Relaxed structures: F-43m AlSb(110) on Fm-3m YN(100)

4 cells of AlSb(110) on 9 of YN(100), with [1-11] along [011]; the film is strained by +3.0% and −2.9% in the plane and −0.1% along its normal. The learned potential PET-MAD placed the film on the substrate, for up to three pairs of terminations. DFT then relaxed up to 6 Å on each side of the interface, with the rest of the substrate held and the rest of the film rigid, and the same atoms of each slab alone.

The interface (44 Al, 90 N, 44 Sb and 90 Y atoms), relaxed in r2SCAN+rVV10:
268
Lattice="-10.3662 0 0 -3.4554 -10.3662 0 0 0 60.48" pbc="T T F"
Y -12.094 -8.64 6.991
Y -8.639 -8.64 6.991
Y -5.183 -8.64 6.991
N -10.371 -6.914 7.028
N -6.915 -6.914 7.028
N -3.46 -6.914 7.028
Y -8.639 -5.185 6.991
Y -5.183 -5.185 6.991
Y -1.728 -5.185 6.991
N -10.371 -3.459 7.028
N -6.915 -3.459 7.028
N -3.46 -3.459 7.028
Y -8.639 -1.73 6.991
Y -5.183 -1.73 6.991
Y -1.728 -1.73 6.991
N -6.915 -0.003 7.028
N -3.46 -0.003 7.028
N -0.005 -0.003 7.028
N -12.099 -8.639 9.355
N -8.643 -8.639 9.355
N -5.188 -8.639 9.355
Y -10.363 -6.91 9.373
Y -6.907 -6.91 9.373
Y -3.452 -6.91 9.373
N -8.643 -5.184 9.355
N -5.188 -5.184 9.355
N -1.733 -5.184 9.355
Y -10.363 -3.455 9.373
Y -6.907 -3.455 9.373
Y -3.452 -3.455 9.373
N -8.643 -1.728 9.355
N -5.188 -1.728 9.355
N -1.733 -1.728 9.355
Y -10.363 0 9.373
Y -6.908 0 9.373
Y -3.452 0 9.373
Y -12.094 -8.639 11.826
Y -8.639 -8.639 11.826
Y -5.183 -8.639 11.826
N -10.366 -6.911 11.826
N -6.911 -6.911 11.826
N -3.455 -6.911 11.826
Y -8.639 -5.183 11.826
Y -5.183 -5.183 11.826
Y -1.728 -5.183 11.826
N -10.366 -3.455 11.826
N -6.911 -3.455 11.826
N -3.455 -3.455 11.826
Y -8.639 -1.728 11.826
Y -5.183 -1.728 11.826
Y -1.728 -1.728 11.826
N -6.911 0 11.826
N -3.455 0 11.826
N 0 0 11.826
N -12.094 -8.639 14.269
N -8.639 -8.639 14.269
N -5.183 -8.639 14.269
Y -10.366 -6.911 14.269
Y -6.911 -6.911 14.269
Y -3.455 -6.911 14.269
N -8.639 -5.183 14.269
N -5.183 -5.183 14.269
N -1.728 -5.183 14.269
Y -10.366 -3.455 14.269
Y -6.911 -3.455 14.269
Y -3.455 -3.455 14.269
N -8.639 -1.728 14.269
N -5.183 -1.728 14.269
N -1.728 -1.728 14.269
Y -6.911 0 14.269
Y -3.455 0 14.269
Y 0 0 14.269
Y -12.094 -8.639 16.712
Y -8.639 -8.639 16.712
Y -5.183 -8.639 16.712
N -10.366 -6.911 16.712
N -6.911 -6.911 16.712
N -3.455 -6.911 16.712
Y -8.639 -5.183 16.712
Y -5.183 -5.183 16.712
Y -1.728 -5.183 16.712
N -10.366 -3.455 16.712
N -6.911 -3.455 16.712
N -3.455 -3.455 16.712
Y -8.639 -1.728 16.712
Y -5.183 -1.728 16.712
Y -1.728 -1.728 16.712
N -6.911 0 16.712
N -3.455 0 16.712
N 0 0 16.712
N -12.094 -8.639 19.155
N -8.639 -8.639 19.155
N -5.183 -8.639 19.155
Y -10.366 -6.911 19.155
Y -6.911 -6.911 19.155
Y -3.455 -6.911 19.155
N -8.639 -5.183 19.155
N -5.183 -5.183 19.155
N -1.728 -5.183 19.155
Y -10.366 -3.455 19.155
Y -6.911 -3.455 19.155
Y -3.455 -3.455 19.155
N -8.639 -1.728 19.155
N -5.183 -1.728 19.155
N -1.728 -1.728 19.155
Y -6.911 0 19.155
Y -3.455 0 19.155
Y 0 0 19.155
Y -12.094 -8.639 21.599
Y -8.639 -8.639 21.599
Y -5.183 -8.639 21.599
N -10.366 -6.911 21.599
N -6.911 -6.911 21.599
N -3.455 -6.911 21.599
Y -8.639 -5.183 21.599
Y -5.183 -5.183 21.599
Y -1.728 -5.183 21.599
N -10.366 -3.455 21.599
N -6.911 -3.455 21.599
N -3.455 -3.455 21.599
Y -8.639 -1.728 21.599
Y -5.183 -1.728 21.599
Y -1.728 -1.728 21.599
N -6.911 0 21.599
N -3.455 0 21.599
N 0 0 21.599
N -12.094 -8.639 24.042
N -8.639 -8.639 24.042
N -5.183 -8.639 24.042
Y -10.366 -6.911 24.042
Y -6.911 -6.911 24.042
Y -3.455 -6.911 24.042
N -8.639 -5.183 24.042
N -5.183 -5.183 24.042
N -1.728 -5.183 24.042
Y -10.366 -3.455 24.042
Y -6.911 -3.455 24.042
Y -3.455 -3.455 24.042
N -8.639 -1.728 24.042
N -5.183 -1.728 24.042
N -1.728 -1.728 24.042
Y -6.911 0 24.042
Y -3.455 0 24.042
Y 0 0 24.042
Y -5.19 -8.632 26.404
Y -12.087 -5.194 26.443
N -6.883 -10.303 26.505
Y -12.095 -8.647 26.519
Y -8.634 -8.638 26.474
N -6.909 -6.966 26.482
N -10.383 -6.88 26.519
N -3.457 -6.894 26.517
Y -8.655 -5.193 26.483
Y -5.154 -5.168 26.455
N -3.43 -3.482 26.515
N -6.929 -3.405 26.508
Y -8.629 -1.736 26.476
Y -5.202 -1.732 26.477
Y -1.716 -1.711 26.502
N -6.957 -0.061 26.505
N -3.458 -10.36 26.575
N -10.374 -3.475 26.551
N -5.277 -5.252 28.645
N -8.718 -8.758 28.729
N -1.829 -1.634 28.708
N -12.203 -8.554 28.753
N -8.635 -5.161 28.777
N -5.157 -1.702 28.816
Y -3.437 -6.874 28.924
Y -6.959 -6.822 28.852
Y -10.333 -3.536 28.917
Y -3.499 -3.317 28.948
Y -6.858 -0.022 28.911
Y -3.5 -0.008 28.936
Y -10.316 -7.028 29.042
Y -6.844 -3.552 28.966
Y -3.486 -10.316 29.052
N -12.04 -5.217 29.323
N -8.64 -1.871 29.252
N -5.146 -8.55 29.466
Al -1.99 -4.879 31.185
Al -8.877 -1.907 31.171
Al -5.41 -7.928 31.263
Sb -4.713 -5.04 31.509
Sb -1.213 -2.207 31.578
Sb -11.503 -9.855 31.747
Sb -8.074 -7.495 31.694
Al -8.986 -9.855 32.302
Sb -7.979 -3.474 33.425
Sb -11.434 -6.074 33.527
Sb -4.545 -8.83 33.655
Al -8.768 -6.031 33.765
Al -5.348 -3.771 33.751
Al -12.285 -8.595 33.892
Sb -4.41 -1.227 33.854
Al -1.766 -1.049 33.867
Al -1.892 -4.899 35.828
Al -8.739 -2.318 35.784
Sb -11.449 -10.082 35.926
Al -8.809 -10.062 35.896
Sb -8.022 -7.467 35.896
Al -5.387 -7.503 35.863
Sb -4.536 -4.961 35.958
Sb -1.004 -2.373 35.996
Al -12.252 -8.756 38.066
Sb -4.526 -8.779 38.067
Sb -11.436 -6.187 38.067
Al -8.796 -6.164 38.066
Sb -7.981 -3.596 38.067
Al -5.341 -3.572 38.066
Sb -4.526 -1.004 38.067
Al -1.886 -0.981 38.066
Sb -11.436 -10.075 40.244
Al -8.796 -10.051 40.244
Sb -7.981 -7.483 40.244
Al -5.341 -7.46 40.244
Sb -4.526 -4.892 40.244
Al -1.886 -4.868 40.244
Al -8.796 -2.277 40.244
Sb -1.07 -2.3 40.244
Al -12.252 -8.756 42.421
Sb -4.526 -8.779 42.421
Sb -11.436 -6.187 42.421
Al -8.796 -6.164 42.421
Sb -7.981 -3.596 42.421
Al -5.341 -3.572 42.421
Sb -4.526 -1.004 42.421
Al -1.886 -0.981 42.421
Sb -11.436 -10.075 44.598
Al -8.796 -10.051 44.598
Sb -7.981 -7.483 44.598
Al -5.341 -7.46 44.598
Sb -4.526 -4.892 44.598
Al -1.886 -4.868 44.598
Al -8.796 -2.277 44.598
Sb -1.07 -2.3 44.598
Al -12.252 -8.756 46.775
Sb -4.526 -8.779 46.775
Sb -11.436 -6.187 46.775
Al -8.796 -6.164 46.775
Sb -7.981 -3.596 46.775
Al -5.341 -3.572 46.775
Sb -4.526 -1.004 46.775
Al -1.886 -0.981 46.775
Al -8.803 -10.031 48.93
Al -5.347 -7.44 48.93
Al -1.892 -4.848 48.93
Al -8.803 -2.257 48.93
Sb -11.447 -10.049 48.971
Sb -7.991 -7.458 48.971
Sb -4.536 -4.866 48.971
Sb -1.08 -2.275 48.971
Sb -4.514 -8.793 51.086
Sb -11.425 -6.202 51.086
Sb -7.969 -3.61 51.086
Sb -4.514 -1.019 51.086
Al -12.232 -8.775 51.22
Al -8.776 -6.184 51.22
Al -5.321 -3.592 51.22
Al -1.865 -1.001 51.22
Al -9.113 -9.671 52.723
Al -5.658 -7.08 52.723
Al -2.202 -4.489 52.723
Al -9.113 -1.897 52.723
Sb -11.584 -9.949 53.541
Sb -8.128 -7.358 53.541
Sb -4.673 -4.766 53.541
Sb -1.218 -2.175 53.541

The strained slab of F-43m AlSb(110) alone (44 Al and 44 Sb atoms), relaxed in r2SCAN+rVV10:
88
Lattice="-10.3662 0 0 -3.4554 -10.3662 0 0 0 35.84" pbc="T T F"
Sb -11.643 -9.952 6.803
Sb -8.187 -7.361 6.801
Sb -4.731 -4.769 6.801
Sb -1.276 -2.179 6.803
Al -9.173 -9.676 7.617
Al -5.715 -7.084 7.617
Al -2.26 -4.493 7.618
Al -9.171 -1.901 7.618
Al -12.29 -8.781 9.123
Al -8.833 -6.191 9.125
Al -5.376 -3.597 9.124
Al -1.923 -1.006 9.125
Sb -4.57 -8.799 9.254
Sb -11.479 -6.207 9.254
Sb -8.025 -3.617 9.255
Sb -4.569 -1.024 9.255
Sb -11.504 -10.058 11.37
Al -8.86 -10.04 11.412
Sb -8.047 -7.468 11.372
Al -5.404 -7.448 11.411
Sb -4.592 -4.876 11.371
Al -1.949 -4.857 11.411
Al -8.86 -2.265 11.411
Sb -1.137 -2.284 11.371
Al -12.309 -8.761 13.565
Sb -4.583 -8.785 13.565
Sb -11.493 -6.193 13.565
Al -8.853 -6.17 13.565
Sb -8.038 -3.602 13.565
Al -5.398 -3.578 13.565
Sb -4.583 -1.01 13.565
Al -1.942 -0.987 13.565
Sb -11.493 -10.081 15.742
Al -8.853 -10.057 15.742
Sb -8.038 -7.489 15.742
Al -5.398 -7.466 15.742
Sb -4.583 -4.897 15.742
Al -1.942 -4.874 15.742
Al -8.853 -2.283 15.742
Sb -1.127 -2.306 15.742
Al -12.309 -8.761 17.919
Sb -4.583 -8.785 17.919
Sb -11.493 -6.193 17.919
Al -8.853 -6.17 17.919
Sb -8.038 -3.602 17.919
Al -5.398 -3.578 17.919
Sb -4.583 -1.01 17.919
Al -1.942 -0.987 17.919
Sb -11.493 -10.081 20.096
Al -8.853 -10.057 20.096
Sb -8.038 -7.489 20.096
Al -5.398 -7.466 20.096
Sb -4.583 -4.897 20.096
Al -1.942 -4.874 20.096
Al -8.853 -2.283 20.096
Sb -1.127 -2.306 20.096
Al -12.309 -8.761 22.273
Sb -4.583 -8.785 22.273
Sb -11.493 -6.193 22.273
Al -8.853 -6.17 22.273
Sb -8.038 -3.602 22.273
Al -5.398 -3.578 22.273
Sb -4.583 -1.01 22.273
Al -1.942 -0.987 22.273
Al -8.859 -10.037 24.428
Al -5.404 -7.446 24.428
Al -1.949 -4.854 24.428
Al -8.859 -2.263 24.428
Sb -11.503 -10.055 24.469
Sb -8.048 -7.463 24.469
Sb -4.593 -4.872 24.469
Sb -1.137 -2.28 24.469
Sb -4.571 -8.799 26.584
Sb -11.482 -6.208 26.584
Sb -8.026 -3.616 26.584
Sb -4.571 -1.025 26.584
Al -12.289 -8.781 26.718
Al -8.833 -6.19 26.718
Al -5.378 -3.598 26.718
Al -1.922 -1.007 26.718
Al -9.17 -9.677 28.221
Al -5.715 -7.086 28.221
Al -2.259 -4.494 28.221
Al -9.17 -1.903 28.221
Sb -11.641 -9.955 29.039
Sb -8.185 -7.364 29.039
Sb -4.73 -4.772 29.039
Sb -1.274 -2.181 29.039
